Relaxed structures from a DFT study of an adlayer of Al(CH3) on Mo(321)

They can include metastable forms and reference structures, such as a clean host or a free molecule. Learned potentials proposed many of the starting structures, and made any amorphous part.

A slab (AlCH3Mo66), relaxed in rev-vdW-DF2 with the first 30 atoms held:
71
Lattice="9.9571 0 0 -1.9914 11.1768 0 0 0 27.5" pbc="T T F"
Mo 0 0 6
Mo 7.966 1.863 6
Mo 5.974 3.726 6
Mo 3.983 5.588 6
Mo 1.991 7.451 6
Mo 0 9.314 6
Mo 2.987 0.532 6.841
Mo 0.996 2.395 6.841
Mo 8.961 4.258 6.841
Mo 6.97 6.121 6.841
Mo 4.978 7.983 6.841
Mo 2.987 9.846 6.841
Mo 5.974 1.065 7.683
Mo 3.983 2.927 7.683
Mo 1.991 4.79 7.683
Mo 0 6.653 7.683
Mo 7.966 8.516 7.683
Mo 5.974 10.379 7.683
Mo 8.961 1.597 8.525
Mo 6.97 3.46 8.525
Mo 4.978 5.322 8.525
Mo 2.987 7.185 8.525
Mo 0.996 9.048 8.525
Mo -0.996 10.911 8.525
Mo 3.983 0.266 9.366
Mo 1.991 2.129 9.366
Mo 0 3.992 9.366
Mo 7.966 5.854 9.366
Mo 5.974 7.717 9.366
Mo 3.983 9.58 9.366
Mo 6.991 0.792 10.217
Mo 4.997 2.654 10.225
Mo 3.008 4.507 10.217
Mo 1.012 6.377 10.199
Mo -0.974 8.242 10.217
Mo 6.99 10.112 10.214
Mo 0.042 1.309 11.072
Mo 8.004 3.17 11.071
Mo 6.015 5.027 11.071
Mo 4.02 6.888 11.06
Mo 2.034 8.76 11.067
Mo 0.043 10.625 11.067
Mo 3.023 1.841 11.92
Mo 1.034 3.694 11.897
Mo -0.973 5.573 11.9
Mo 7.023 7.446 11.887
Mo 5.015 9.295 11.915
Mo 3.028 11.141 11.915
Mo 1.971 6.114 12.701
Mo 7.997 0.525 12.773
Mo 6.003 2.37 12.786
Mo 4.011 4.232 12.824
Mo 0.017 7.994 12.757
Mo 7.988 9.843 12.772
Mo 0.973 1.098 13.497
Mo 8.951 2.954 13.487
Mo 6.944 4.797 13.494
Mo 4.997 6.667 13.492
Mo 2.957 8.503 13.545
Mo 0.975 10.38 13.484
Mo 3.959 1.554 14.245
Mo -0.031 5.339 14.193
Mo 7.949 7.181 14.214
Mo 5.95 9.034 14.229
Mo 3.967 10.875 14.23
Mo 2.043 3.407 14.32
Al 3.087 5.787 15.061
H 1.831 3.648 16.499
C 2.455 4.58 16.59
H 3.336 4.28 17.177
H 1.821 5.236 17.21

A slab (AlCH3Mo66), relaxed in rev-vdW-DF2 with the first 30 atoms held:
71
Lattice="9.9571 0 0 -1.9914 11.1768 0 0 0 27.5" pbc="T T F"
Mo 0 0 6
Mo 7.966 1.863 6
Mo 5.974 3.726 6
Mo 3.983 5.588 6
Mo 1.991 7.451 6
Mo 0 9.314 6
Mo 2.987 0.532 6.841
Mo 0.996 2.395 6.841
Mo 8.961 4.258 6.841
Mo 6.97 6.121 6.841
Mo 4.978 7.983 6.841
Mo 2.987 9.846 6.841
Mo 5.974 1.065 7.683
Mo 3.983 2.927 7.683
Mo 1.991 4.79 7.683
Mo 0 6.653 7.683
Mo 7.966 8.516 7.683
Mo 5.974 10.379 7.683
Mo 8.961 1.597 8.525
Mo 6.97 3.46 8.525
Mo 4.978 5.322 8.525
Mo 2.987 7.185 8.525
Mo 0.996 9.048 8.525
Mo -0.996 10.911 8.525
Mo 3.983 0.266 9.366
Mo 1.991 2.129 9.366
Mo 0 3.992 9.366
Mo 7.966 5.854 9.366
Mo 5.974 7.717 9.366
Mo 3.983 9.58 9.366
Mo 6.987 0.794 10.219
Mo 4.994 2.657 10.229
Mo 3.009 4.51 10.22
Mo 1.014 6.376 10.204
Mo -0.974 8.238 10.219
Mo 6.988 10.108 10.212
Mo 0.034 1.306 11.068
Mo 8.002 3.169 11.071
Mo 6.011 5.027 11.073
Mo 4.024 6.889 11.061
Mo 2.033 8.759 11.068
Mo 0.041 10.623 11.065
Mo 3.026 1.839 11.911
Mo 1.032 3.699 11.907
Mo -0.965 5.571 11.907
Mo 7.02 7.44 11.887
Mo 5.018 9.296 11.91
Mo 3.02 11.15 11.915
Mo 1.987 6.122 12.739
Mo 7.978 0.527 12.774
Mo 5.995 2.381 12.787
Mo 0.017 7.985 12.761
Mo 7.984 9.842 12.772
Mo 4.013 4.246 12.852
Mo 0.944 1.056 13.48
Mo 8.928 2.958 13.49
Mo 6.958 4.802 13.497
Mo 4.994 6.677 13.48
Mo 2.964 8.513 13.515
Mo 0.966 10.391 13.483
Mo 3.94 1.569 14.24
Mo 1.953 3.389 14.234
Mo 0.02 5.319 14.241
Mo 7.955 7.165 14.208
Mo 5.946 9.026 14.226
Mo 3.959 10.885 14.223
Al 3.007 5.844 15.174
C 3.124 5.989 17.146
H 4.175 6.107 17.451
H 2.563 6.874 17.484
H 2.711 5.104 17.653

A slab (AlCH3Mo66), relaxed in rev-vdW-DF2 with the first 30 atoms held:
71
Lattice="9.9571 0 0 -1.9914 11.1768 0 0 0 27.5" pbc="T T F"
Mo 0 0 6
Mo 7.966 1.863 6
Mo 5.974 3.726 6
Mo 3.983 5.588 6
Mo 1.991 7.451 6
Mo 0 9.314 6
Mo 2.987 0.532 6.841
Mo 0.996 2.395 6.841
Mo 8.961 4.258 6.841
Mo 6.97 6.121 6.841
Mo 4.978 7.983 6.841
Mo 2.987 9.846 6.841
Mo 5.974 1.065 7.683
Mo 3.983 2.927 7.683
Mo 1.991 4.79 7.683
Mo 0 6.653 7.683
Mo 7.966 8.516 7.683
Mo 5.974 10.379 7.683
Mo 8.961 1.597 8.525
Mo 6.97 3.46 8.525
Mo 4.978 5.322 8.525
Mo 2.987 7.185 8.525
Mo 0.996 9.048 8.525
Mo -0.996 10.911 8.525
Mo 3.983 0.266 9.366
Mo 1.991 2.129 9.366
Mo 0 3.992 9.366
Mo 7.966 5.854 9.366
Mo 5.974 7.717 9.366
Mo 3.983 9.58 9.366
Mo 6.987 0.794 10.219
Mo 4.994 2.657 10.229
Mo 3.009 4.51 10.22
Mo 1.014 6.376 10.204
Mo -0.974 8.238 10.219
Mo 6.988 10.108 10.212
Mo 0.034 1.306 11.068
Mo 8.002 3.169 11.071
Mo 6.011 5.027 11.073
Mo 4.024 6.889 11.061
Mo 2.032 8.759 11.068
Mo 0.041 10.623 11.065
Mo 3.026 1.839 11.911
Mo 1.032 3.699 11.907
Mo -0.965 5.571 11.907
Mo 7.02 7.44 11.887
Mo 5.018 9.296 11.91
Mo 3.02 11.15 11.915
Mo 1.987 6.122 12.739
Mo 7.978 0.527 12.774
Mo 5.995 2.381 12.787
Mo 0.017 7.985 12.761
Mo 7.984 9.842 12.772
Mo 4.013 4.245 12.852
Mo 0.944 1.056 13.48
Mo 8.929 2.958 13.49
Mo 6.958 4.802 13.497
Mo 4.994 6.677 13.48
Mo 2.963 8.513 13.515
Mo 0.966 10.392 13.483
Mo 3.94 1.569 14.24
Mo 1.953 3.39 14.233
Mo 0.02 5.319 14.241
Mo 7.955 7.165 14.208
Mo 5.946 9.026 14.226
Mo 3.959 10.884 14.223
Al 3.007 5.845 15.174
C 3.114 5.994 17.146
H 4.152 6.193 17.453
H 2.486 6.831 17.488
H 2.771 5.078 17.65

A slab (AlCH3Mo66), relaxed in rev-vdW-DF2 with the first 30 atoms held:
71
Lattice="9.9571 0 0 -1.9914 11.1768 0 0 0 27.5" pbc="T T F"
Mo 0 0 6
Mo 7.966 1.863 6
Mo 5.974 3.726 6
Mo 3.983 5.588 6
Mo 1.991 7.451 6
Mo 0 9.314 6
Mo 2.987 0.532 6.841
Mo 0.996 2.395 6.841
Mo 8.961 4.258 6.841
Mo 6.97 6.121 6.841
Mo 4.978 7.983 6.841
Mo 2.987 9.846 6.841
Mo 5.974 1.065 7.683
Mo 3.983 2.927 7.683
Mo 1.991 4.79 7.683
Mo 0 6.653 7.683
Mo 7.966 8.516 7.683
Mo 5.974 10.379 7.683
Mo 8.961 1.597 8.525
Mo 6.97 3.46 8.525
Mo 4.978 5.322 8.525
Mo 2.987 7.185 8.525
Mo 0.996 9.048 8.525
Mo -0.996 10.911 8.525
Mo 3.983 0.266 9.366
Mo 1.991 2.129 9.366
Mo 0 3.992 9.366
Mo 7.966 5.854 9.366
Mo 5.974 7.717 9.366
Mo 3.983 9.58 9.366
Mo 6.992 0.787 10.219
Mo 4.997 2.657 10.212
Mo 3.004 4.519 10.219
Mo 1.011 6.382 10.229
Mo -0.974 8.236 10.22
Mo 6.988 10.102 10.204
Mo 0.041 1.308 11.068
Mo 8.006 3.171 11.065
Mo 6.008 5.032 11.068
Mo 4.019 6.895 11.071
Mo 2.028 8.752 11.073
Mo 0.041 10.615 11.061
Mo 3.026 1.845 11.91
Mo 1.029 3.699 11.915
Mo -0.957 5.565 11.911
Mo 7.006 7.424 11.908
Mo 5.01 9.297 11.907
Mo 3.037 11.166 11.887
Mo 7.961 9.848 12.739
Mo 7.983 0.534 12.761
Mo 5.993 2.391 12.772
Mo 3.995 4.253 12.774
Mo 2.012 6.107 12.787
Mo 0.03 7.971 12.852
Mo 0.972 1.061 13.515
Mo 8.931 2.94 13.483
Mo 6.918 4.781 13.48
Mo 4.946 6.684 13.49
Mo 2.974 8.527 13.498
Mo 1.011 10.403 13.48
Mo 3.954 1.575 14.226
Mo 1.968 3.433 14.223
Mo -0.043 5.294 14.24
Mo 7.928 7.115 14.233
Mo 5.994 9.044 14.241
Mo 3.972 10.89 14.208
Al -0.974 9.57 15.174
C -0.874 9.697 17.148
H 0.141 9.988 17.457
H -1.579 10.465 17.506
H -1.128 8.744 17.634

A slab (AlCH3Mo66), relaxed in rev-vdW-DF2 with the first 30 atoms held:
71
Lattice="9.9571 0 0 -1.9914 11.1768 0 0 0 27.5" pbc="T T F"
Mo 0 0 6
Mo 7.966 1.863 6
Mo 5.974 3.726 6
Mo 3.983 5.588 6
Mo 1.991 7.451 6
Mo 0 9.314 6
Mo 2.987 0.532 6.841
Mo 0.996 2.395 6.841
Mo 8.961 4.258 6.841
Mo 6.97 6.121 6.841
Mo 4.978 7.983 6.841
Mo 2.987 9.846 6.841
Mo 5.974 1.065 7.683
Mo 3.983 2.927 7.683
Mo 1.991 4.79 7.683
Mo 0 6.653 7.683
Mo 7.966 8.516 7.683
Mo 5.974 10.379 7.683
Mo 8.961 1.597 8.525
Mo 6.97 3.46 8.525
Mo 4.978 5.322 8.525
Mo 2.987 7.185 8.525
Mo 0.996 9.048 8.525
Mo -0.996 10.911 8.525
Mo 3.983 0.266 9.366
Mo 1.991 2.129 9.366
Mo 0 3.992 9.366
Mo 7.966 5.854 9.366
Mo 5.974 7.717 9.366
Mo 3.983 9.58 9.366
Mo 6.987 0.794 10.218
Mo 4.994 2.657 10.229
Mo 3.009 4.51 10.22
Mo 1.014 6.376 10.204
Mo -0.974 8.238 10.219
Mo 6.988 10.108 10.212
Mo 0.034 1.306 11.068
Mo 8.002 3.169 11.071
Mo 6.011 5.027 11.072
Mo 4.024 6.889 11.061
Mo 2.033 8.759 11.068
Mo 0.041 10.623 11.065
Mo 3.026 1.839 11.911
Mo 1.032 3.699 11.907
Mo -0.965 5.571 11.907
Mo 7.02 7.44 11.887
Mo 5.018 9.296 11.91
Mo 3.02 11.15 11.915
Mo 1.987 6.122 12.739
Mo 7.978 0.527 12.774
Mo 5.995 2.381 12.787
Mo 0.017 7.985 12.76
Mo 7.984 9.842 12.772
Mo 4.013 4.245 12.852
Mo 0.944 1.056 13.48
Mo 8.929 2.958 13.49
Mo 6.957 4.802 13.498
Mo 4.994 6.677 13.48
Mo 2.963 8.513 13.515
Mo 0.966 10.392 13.483
Mo 3.94 1.569 14.24
Mo 1.953 3.39 14.233
Mo 0.019 5.319 14.241
Mo 7.955 7.165 14.208
Mo 5.946 9.026 14.226
Mo 3.959 10.884 14.223
Al 3.008 5.845 15.174
C 3.116 5.987 17.147
H 4.158 6.164 17.455
H 2.505 6.837 17.489
H 2.753 5.078 17.648

A slab (Al4C4H12Mo66), relaxed in rev-vdW-DF2 with the first 30 atoms held:
86
Lattice="9.9571 0 0 -1.9914 11.1768 0 0 0 27.5" pbc="T T F"
Mo 0 0 6
Mo 7.966 1.863 6
Mo 5.974 3.726 6
Mo 3.983 5.588 6
Mo 1.991 7.451 6
Mo 0 9.314 6
Mo 2.987 0.532 6.841
Mo 0.996 2.395 6.841
Mo 8.961 4.258 6.841
Mo 6.97 6.121 6.841
Mo 4.978 7.983 6.841
Mo 2.987 9.846 6.841
Mo 5.974 1.065 7.683
Mo 3.983 2.927 7.683
Mo 1.991 4.79 7.683
Mo 0 6.653 7.683
Mo 7.966 8.516 7.683
Mo 5.974 10.379 7.683
Mo 8.961 1.597 8.525
Mo 6.97 3.46 8.525
Mo 4.978 5.322 8.525
Mo 2.987 7.185 8.525
Mo 0.996 9.048 8.525
Mo -0.996 10.911 8.525
Mo 3.983 0.266 9.366
Mo 1.991 2.129 9.366
Mo 0 3.992 9.366
Mo 7.966 5.854 9.366
Mo 5.974 7.717 9.366
Mo 3.983 9.58 9.366
Mo 6.974 0.796 10.199
Mo 4.985 2.67 10.203
Mo 3.007 4.533 10.221
Mo 1.006 6.38 10.204
Mo -0.988 8.25 10.201
Mo 6.983 10.117 10.213
Mo 0.033 1.315 11.052
Mo 8.02 3.182 11.067
Mo 6.019 5.055 11.072
Mo 4.022 6.906 11.057
Mo 2.041 8.769 11.065
Mo 0.045 10.638 11.06
Mo 3.023 1.865 11.851
Mo 1.044 3.709 11.916
Mo -0.971 5.553 11.932
Mo 6.993 7.457 11.854
Mo 5.026 9.294 11.899
Mo 2.997 11.156 11.92
Mo -0.024 7.986 12.649
Mo 7.929 0.531 12.72
Mo 5.946 2.414 12.653
Mo 3.994 4.263 12.836
Mo 1.995 6.123 12.767
Mo 7.967 9.84 12.81
Mo 1.047 1.053 13.483
Mo 5.058 6.689 13.491
Mo 8.986 2.898 13.619
Mo 6.982 4.799 13.562
Mo 3.024 8.508 13.57
Mo 0.982 10.381 13.56
Mo 4.008 1.588 14.296
Mo 1.991 3.398 14.263
Mo 0.057 5.304 14.317
Mo 8.016 7.162 14.3
Mo 6.071 8.999 14.345
Mo 3.981 10.908 14.257
Al 6.869 2.238 15.041
Al 0.91 7.85 15.029
Al 9.067 0.272 15.103
Al 3.104 5.882 15.212
C 5.447 1.058 16.274
C -0.527 6.648 16.27
H 4.384 1.366 16.484
H 8.361 6.921 16.493
H 6.02 9.205 16.538
H 3.516 11.148 16.526
H -0.415 5.573 16.555
C 6.619 10.154 16.627
H 5.999 1.55 17.102
H 0.03 7.185 17.068
H 7.564 9.857 17.109
C 3.342 5.725 17.185
H 6.027 10.744 17.347
H 4.097 4.951 17.397
H 3.706 6.678 17.6
H 2.413 5.446 17.706

A slab (Al4C4H12Mo66), relaxed in rev-vdW-DF2 with the first 30 atoms held:
86
Lattice="9.9571 0 0 -1.9914 11.1768 0 0 0 27.5" pbc="T T F"
Mo 0 0 6
Mo 7.966 1.863 6
Mo 5.974 3.726 6
Mo 3.983 5.588 6
Mo 1.991 7.451 6
Mo 0 9.314 6
Mo 2.987 0.532 6.841
Mo 0.996 2.395 6.841
Mo 8.961 4.258 6.841
Mo 6.97 6.121 6.841
Mo 4.978 7.983 6.841
Mo 2.987 9.846 6.841
Mo 5.974 1.065 7.683
Mo 3.983 2.927 7.683
Mo 1.991 4.79 7.683
Mo 0 6.653 7.683
Mo 7.966 8.516 7.683
Mo 5.974 10.379 7.683
Mo 8.961 1.597 8.525
Mo 6.97 3.46 8.525
Mo 4.978 5.322 8.525
Mo 2.987 7.185 8.525
Mo 0.996 9.048 8.525
Mo -0.996 10.911 8.525
Mo 3.983 0.266 9.366
Mo 1.991 2.129 9.366
Mo 0 3.992 9.366
Mo 7.966 5.854 9.366
Mo 5.974 7.717 9.366
Mo 3.983 9.58 9.366
Mo 6.992 0.796 10.229
Mo 4.99 2.653 10.203
Mo 2.992 4.525 10.199
Mo 1.005 6.394 10.218
Mo -0.987 8.252 10.206
Mo 6.982 10.119 10.215
Mo 0.046 1.327 11.071
Mo 8.004 3.175 11.055
Mo 6.02 5.04 11.06
Mo 4.027 6.91 11.056
Mo 2.026 8.763 11.055
Mo 0.049 10.633 11.07
Mo 3.016 1.83 11.925
Mo 1.014 3.739 11.852
Mo -0.95 5.565 11.896
Mo 6.989 7.426 11.915
Mo 5.035 9.298 11.895
Mo 3.04 11.159 11.911
Mo 3.952 4.263 12.651
Mo -0.038 7.994 12.737
Mo 7.96 9.879 12.726
Mo 5.983 2.398 12.762
Mo 1.991 6.118 12.808
Mo 7.986 0.547 12.851
Mo 1.028 1.08 13.539
Mo 9.043 2.964 13.489
Mo 3.021 8.493 13.486
Mo 6.989 4.762 13.557
Mo 4.961 6.631 13.57
Mo 1.024 10.361 13.592
Mo 7.927 7.187 14.214
Mo 5.982 9.036 14.246
Mo 4.033 1.576 14.315
Mo 2.035 3.453 14.294
Mo 0.081 5.271 14.341
Mo 3.953 10.861 14.256
Al 4.886 4.111 15.035
Al 1.108 7.693 15.103
Al 7.089 2.152 15.216
Al -1.116 9.783 15.211
C 3.444 2.919 16.272
H 2.375 3.191 16.493
H -0.087 5.506 16.526
H 3.554 1.843 16.556
C 0.564 6.42 16.615
H 3.998 3.455 17.073
H 1.475 6.085 17.135
C 7.306 2.037 17.192
C -1.241 9.96 17.192
H -0.021 7.059 17.299
H 7.974 1.197 17.44
H -1.892 10.822 17.42
H 7.761 2.963 17.577
H -0.253 10.156 17.636
H 6.351 1.872 17.714
H 8.28 9.073 17.677

A slab (Al4C4H12Mo66), relaxed in rev-vdW-DF2 with the first 30 atoms held:
86
Lattice="9.9571 0 0 -1.9914 11.1768 0 0 0 27.5" pbc="T T F"
Mo 0 0 6
Mo 7.966 1.863 6
Mo 5.974 3.726 6
Mo 3.983 5.588 6
Mo 1.991 7.451 6
Mo 0 9.314 6
Mo 2.987 0.532 6.841
Mo 0.996 2.395 6.841
Mo 8.961 4.258 6.841
Mo 6.97 6.121 6.841
Mo 4.978 7.983 6.841
Mo 2.987 9.846 6.841
Mo 5.974 1.065 7.683
Mo 3.983 2.927 7.683
Mo 1.991 4.79 7.683
Mo 0 6.653 7.683
Mo 7.966 8.516 7.683
Mo 5.974 10.379 7.683
Mo 8.961 1.597 8.525
Mo 6.97 3.46 8.525
Mo 4.978 5.322 8.525
Mo 2.987 7.185 8.525
Mo 0.996 9.048 8.525
Mo -0.996 10.911 8.525
Mo 3.983 0.266 9.366
Mo 1.991 2.129 9.366
Mo 0 3.992 9.366
Mo 7.966 5.854 9.366
Mo 5.974 7.717 9.366
Mo 3.983 9.58 9.366
Mo 6.984 0.802 10.211
Mo 4.997 2.656 10.222
Mo 2.996 4.518 10.199
Mo 1.001 6.392 10.2
Mo -0.983 8.26 10.22
Mo 6.983 10.111 10.206
Mo 0.051 1.319 11.069
Mo 8.016 3.191 11.067
Mo 6.011 5.038 11.054
Mo 4.032 6.906 11.061
Mo 2.038 8.777 11.065
Mo 0.04 10.627 11.057
Mo 3.039 1.84 11.893
Mo 1.018 3.696 11.919
Mo -0.973 5.604 11.853
Mo 7.011 7.426 11.901
Mo 5.004 9.28 11.918
Mo 3.038 11.168 11.902
Mo 7.966 0.557 12.721
Mo 3.968 4.254 12.713
Mo 1.961 6.131 12.658
Mo 7.944 9.856 12.74
Mo 5.988 2.397 12.822
Mo 0 7.977 12.811
Mo 8.977 2.932 13.53
Mo 7.048 4.814 13.493
Mo 1.053 10.396 13.503
Mo 1.037 1.053 13.58
Mo 4.997 6.608 13.59
Mo 2.978 8.491 13.57
Mo 5.948 9.045 14.22
Mo 4.011 10.895 14.25
Mo 4.044 1.572 14.339
Mo 1.996 3.443 14.267
Mo 0.041 5.33 14.298
Mo 8.049 7.141 14.344
Al 2.9 5.946 15.044
Al 5.108 3.995 15.105
Al -0.857 9.551 15.102
Al 8.845 0.456 15.205
C 1.406 4.728 16.258
H 4.026 1.772 16.548
H 1.5 3.65 16.536
H 0.338 5.006 16.481
H 7.88 7.387 16.532
C 4.643 2.708 16.632
C -1.419 8.295 16.622
H 5.586 2.393 17.106
H 1.962 5.261 17.058
H -0.513 7.955 17.148
C 8.759 0.719 17.182
H 7.954 8.943 17.298
H 8.22 1.662 17.38
H 4.067 3.311 17.355
H 9.767 0.813 17.616
H 6.234 11.085 17.701

A slab (Al5C5H15Mo66), relaxed in rev-vdW-DF2 with the first 30 atoms held:
91
Lattice="9.9571 0 0 -1.9914 11.1768 0 0 0 27.5" pbc="T T F"
Mo 0 0 6
Mo 7.966 1.863 6
Mo 5.974 3.726 6
Mo 3.983 5.588 6
Mo 1.991 7.451 6
Mo 0 9.314 6
Mo 2.987 0.532 6.841
Mo 0.996 2.395 6.841
Mo 8.961 4.258 6.841
Mo 6.97 6.121 6.841
Mo 4.978 7.983 6.841
Mo 2.987 9.846 6.841
Mo 5.974 1.065 7.683
Mo 3.983 2.927 7.683
Mo 1.991 4.79 7.683
Mo 0 6.653 7.683
Mo 7.966 8.516 7.683
Mo 5.974 10.379 7.683
Mo 8.961 1.597 8.525
Mo 6.97 3.46 8.525
Mo 4.978 5.322 8.525
Mo 2.987 7.185 8.525
Mo 0.996 9.048 8.525
Mo -0.996 10.911 8.525
Mo 3.983 0.266 9.366
Mo 1.991 2.129 9.366
Mo 0 3.992 9.366
Mo 7.966 5.854 9.366
Mo 5.974 7.717 9.366
Mo 3.983 9.58 9.366
Mo 6.968 0.808 10.191
Mo 4.986 2.668 10.227
Mo 3.004 4.525 10.22
Mo 1.01 6.381 10.21
Mo -0.99 8.256 10.194
Mo 6.974 10.116 10.193
Mo 0.047 1.323 11.056
Mo 8.011 3.189 11.061
Mo 6.017 5.044 11.067
Mo 4.034 6.907 11.075
Mo 2.046 8.776 11.062
Mo 0.037 10.637 11.056
Mo 3.036 1.819 11.91
Mo 1.029 3.693 11.919
Mo -0.944 5.574 11.889
Mo 6.996 7.457 11.862
Mo 5.018 9.287 11.91
Mo 2.994 11.167 11.866
Mo 7.918 0.539 12.634
Mo -0.032 7.992 12.654
Mo 7.962 9.856 12.743
Mo 5.979 2.39 12.792
Mo 3.963 4.268 12.78
Mo 2.002 6.137 12.752
Mo 7.053 4.802 13.503
Mo 0.992 1.023 13.569
Mo 8.951 2.927 13.578
Mo 5.098 6.659 13.595
Mo 3.052 8.498 13.577
Mo 1.039 10.364 13.594
Mo 1.967 3.422 14.233
Mo 4.067 1.519 14.35
Mo 0.063 5.306 14.288
Mo 8.055 7.238 14.328
Mo 6.066 9.044 14.323
Mo 4.017 10.908 14.297
Al 8.755 0.506 15.042
Al 0.924 7.871 15.045
Al 5.207 3.874 15.101
Al 3.029 5.969 15.236
Al -1.068 9.878 15.337
C -0.509 6.551 16.242
C 5.383 10.405 16.267
H 3.914 1.73 16.526
H -0.373 5.463 16.485
H 8.379 6.801 16.488
H 5.573 9.331 16.527
H 4.297 10.59 16.497
C 4.622 2.603 16.605
H 0.054 7.065 17.049
H 5.522 2.213 17.108
H 5.906 10.957 17.076
C 3.082 5.91 17.246
H 4.09 3.273 17.301
C -1.028 9.977 17.35
H 4.116 5.812 17.613
H 2.482 5.084 17.661
H 2.686 6.855 17.653
H -0.844 11.02 17.658
H -0.211 9.368 17.771
H 7.988 9.636 17.811

A slab (Al5C5H15Mo66), relaxed in rev-vdW-DF2 with the first 30 atoms held:
91
Lattice="9.9571 0 0 -1.9914 11.1768 0 0 0 27.5" pbc="T T F"
Mo 0 0 6
Mo 7.966 1.863 6
Mo 5.974 3.726 6
Mo 3.983 5.588 6
Mo 1.991 7.451 6
Mo 0 9.314 6
Mo 2.987 0.532 6.841
Mo 0.996 2.395 6.841
Mo 8.961 4.258 6.841
Mo 6.97 6.121 6.841
Mo 4.978 7.983 6.841
Mo 2.987 9.846 6.841
Mo 5.974 1.065 7.683
Mo 3.983 2.927 7.683
Mo 1.991 4.79 7.683
Mo 0 6.653 7.683
Mo 7.966 8.516 7.683
Mo 5.974 10.379 7.683
Mo 8.961 1.597 8.525
Mo 6.97 3.46 8.525
Mo 4.978 5.322 8.525
Mo 2.987 7.185 8.525
Mo 0.996 9.048 8.525
Mo -0.996 10.911 8.525
Mo 3.983 0.266 9.366
Mo 1.991 2.129 9.366
Mo 0 3.992 9.366
Mo 7.966 5.854 9.366
Mo 5.974 7.717 9.366
Mo 3.983 9.58 9.366
Mo 6.984 0.798 10.235
Mo 4.994 2.658 10.226
Mo 3.007 4.52 10.21
Mo 1.003 6.387 10.191
Mo -1.001 8.257 10.181
Mo 6.973 10.126 10.207
Mo 0.045 1.32 11.059
Mo 8.012 3.174 11.064
Mo 6.02 5.04 11.083
Mo 4.026 6.909 11.064
Mo 2.037 8.778 11.055
Mo 0.044 10.633 11.052
Mo 3.032 1.814 11.92
Mo 1.044 3.723 11.878
Mo -0.957 5.584 11.89
Mo 6.984 7.446 11.865
Mo 5.026 9.274 11.918
Mo 3.03 11.144 11.926
Mo -0.039 7.991 12.62
Mo 3.956 4.265 12.722
Mo 1.99 6.144 12.735
Mo 7.956 9.864 12.719
Mo 7.982 0.539 12.847
Mo 5.982 2.401 12.805
Mo 1.013 1.051 13.513
Mo 9.042 2.961 13.478
Mo 7.039 4.777 13.561
Mo 5.052 6.635 13.609
Mo 2.976 8.459 13.575
Mo 0.977 10.37 13.623
Mo 1.975 3.462 14.206
Mo 0.053 5.351 14.284
Mo 8.035 7.264 14.312
Mo 5.993 9.012 14.279
Mo 3.941 10.845 14.251
Mo 4.055 1.549 14.358
Al 5.013 4.017 15.108
Al 0.786 7.98 15.081
Al 7.218 2.033 15.211
Al 2.935 6.106 15.277
Al -1.266 9.944 15.301
C -0.603 6.547 16.243
H 3.727 1.755 16.47
H -0.444 5.454 16.457
H 8.277 6.756 16.488
C 4.145 2.799 16.563
H 3.318 3.381 16.999
H -0.052 7.053 17.063
C 7.529 2.033 17.176
C -1.631 10.434 17.197
H 8.594 1.813 17.348
H 4.926 2.681 17.331
C 2.936 6.087 17.288
H 0.846 0.214 17.449
H 7.245 10.537 17.385
H 7.317 3.022 17.613
H 6.933 1.277 17.711
H 2.132 5.467 17.715
H 3.897 5.723 17.684
H 2.811 7.12 17.651
H -1.243 9.665 17.883

A slab (Al5C5H15Mo66), relaxed in rev-vdW-DF2 with the first 30 atoms held:
91
Lattice="9.9571 0 0 -1.9914 11.1768 0 0 0 27.5" pbc="T T F"
Mo 0 0 6
Mo 7.966 1.863 6
Mo 5.974 3.726 6
Mo 3.983 5.588 6
Mo 1.991 7.451 6
Mo 0 9.314 6
Mo 2.987 0.532 6.841
Mo 0.996 2.395 6.841
Mo 8.961 4.258 6.841
Mo 6.97 6.121 6.841
Mo 4.978 7.983 6.841
Mo 2.987 9.846 6.841
Mo 5.974 1.065 7.683
Mo 3.983 2.927 7.683
Mo 1.991 4.79 7.683
Mo 0 6.653 7.683
Mo 7.966 8.516 7.683
Mo 5.974 10.379 7.683
Mo 8.961 1.597 8.525
Mo 6.97 3.46 8.525
Mo 4.978 5.322 8.525
Mo 2.987 7.185 8.525
Mo 0.996 9.048 8.525
Mo -0.996 10.911 8.525
Mo 3.983 0.266 9.366
Mo 1.991 2.129 9.366
Mo 0 3.992 9.366
Mo 7.966 5.854 9.366
Mo 5.974 7.717 9.366
Mo 3.983 9.58 9.366
Mo 6.987 0.797 10.218
Mo 4.991 2.655 10.207
Mo 2.991 4.532 10.19
Mo 1 6.395 10.194
Mo -0.993 8.256 10.205
Mo 6.978 10.108 10.236
Mo 0.038 1.313 11.069
Mo 8.014 3.18 11.073
Mo 6.029 5.046 11.061
Mo 4.024 6.911 11.057
Mo 2.032 8.771 11.054
Mo 0.046 10.636 11.061
Mo 3.033 1.859 11.886
Mo 1.019 3.726 11.857
Mo -0.948 5.557 11.905
Mo 7 7.422 11.918
Mo 5.031 9.267 11.907
Mo 3.022 11.142 11.915
Mo 3.948 4.268 12.647
Mo 1.989 6.13 12.728
Mo -0.022 7.999 12.711
Mo 7.945 0.54 12.772
Mo 5.977 2.409 12.75
Mo 7.983 9.848 12.804
Mo 1.073 1.077 13.498
Mo 1.002 10.383 13.529
Mo 9.061 2.912 13.59
Mo 7.03 4.755 13.591
Mo 4.987 6.634 13.597
Mo 2.963 8.476 13.565
Mo 3.944 10.871 14.238
Mo 4.041 1.589 14.279
Mo 2.063 3.51 14.315
Mo 0.076 5.336 14.272
Mo 7.967 7.166 14.253
Mo 6.007 8.983 14.337
Al 4.879 4.158 15.048
Al 9.178 0.144 15.101
Al 6.995 2.242 15.24
Al 2.841 6.171 15.333
Al 0.691 8.088 15.259
C 3.47 2.832 16.24
H 3.606 1.744 16.48
H 2.4 3.079 16.485
H 5.823 9.209 16.513
C 6.565 10.052 16.594
H 4.027 3.341 17.054
C 0.362 8.696 17.128
H 7.447 9.631 17.1
H -0.06 9.714 17.093
C 7.027 2.173 17.247
C 2.974 6.254 17.337
H 6.053 10.74 17.287
H 8.059 2.085 17.622
H 3.321 7.259 17.624
H 6.432 1.341 17.654
H 6.622 3.115 17.653
H 3.701 5.531 17.74
H -0.334 8.042 17.676
H 1.307 8.743 17.69
H 2.003 6.068 17.822
